Crystal record: Zn6HfO8 (Fm-3m)

Zn6HfO8 was built from Mg6ZrO8 (Fm-3m; itself a constructed crystal) by replacing Mg by Zn, then replacing Zr by Hf.

How was it computed?
Our DFT code relaxed the cell in r2SCAN, with our DFT code's soft PAW datasets, plane waves to 500 eV, Gaussian smearing of 0.02 eV. That geometry also served for the hybrid HSE06 (our DFT code). A copy was also relaxed with PBEsol (VASP).

Computing times, on virtual CPUs of a shared AMD EPYC server
Method | k-points | One run
r2SCAN (our DFT code) | 5×5×5 | 35 s on 1 CPU
PBEsol (VASP) | 5×5×5 | not given
r2SCAN+D3(BJ) (our DFT code) | 5×5×5 | 13 s on 1 CPU
B1WC (VASP) | 3×3×3 | not given
HSE06 (our DFT code) | 3×3×3 | 61 s on 1 CPU
One run is the wall time to compute the 15-atom cell from scratch, at fixed geometry with those k-points, plus any analysis of its bands, orbitals and charges, which differs between methods.

A static permittivity above about 25 can be sensitive to the pseudopotential for Hf. Programs then differ by 10 to 40%, and two that agree can share an error.

Where are the atoms?
data_Zn6HfO8
_symmetry_space_group_name_H-M 'Fm-3m'
_symmetry_Int_Tables_number 225
_cell_length_a 8.623
_cell_length_b 8.623
_cell_length_c 8.623
_cell_angle_alpha 90
_cell_angle_beta 90
_cell_angle_gamma 90
loop_
_atom_site_label
_atom_site_fract_x
_atom_site_fract_y
_atom_site_fract_z
O1 0.25 0.25 0.25
O2 0 0 0.2397
Zn1 0 0.25 0.25
Hf1 0 0 0

What does the calculation predict?
Property | Method and value
Band gap (eV) | r2SCAN gives 1.85, HSE06 gives 2.98, PBEsol gives 1.12
Formation energy (eV/atom) | r2SCAN gives −1.858, PBEsol gives −1.724
Volume per atom (Å³) | r2SCAN gives 10.69, PBEsol gives 10.67
Mean static permittivity | r2SCAN gives 25.0
Bulk modulus (GPa) | PBEsol gives 152
Harmonic-mean electron mass (m_e) | r2SCAN gives 0.241, PBEsol gives 0.209

In r2SCAN the gap is direct; the valence edge is mainly O p and Zn d; the conduction edge is mainly Zn s and O s.

What is known of its stability?
At 0 K, r2SCAN finds no imaginary vibration at the zone centre.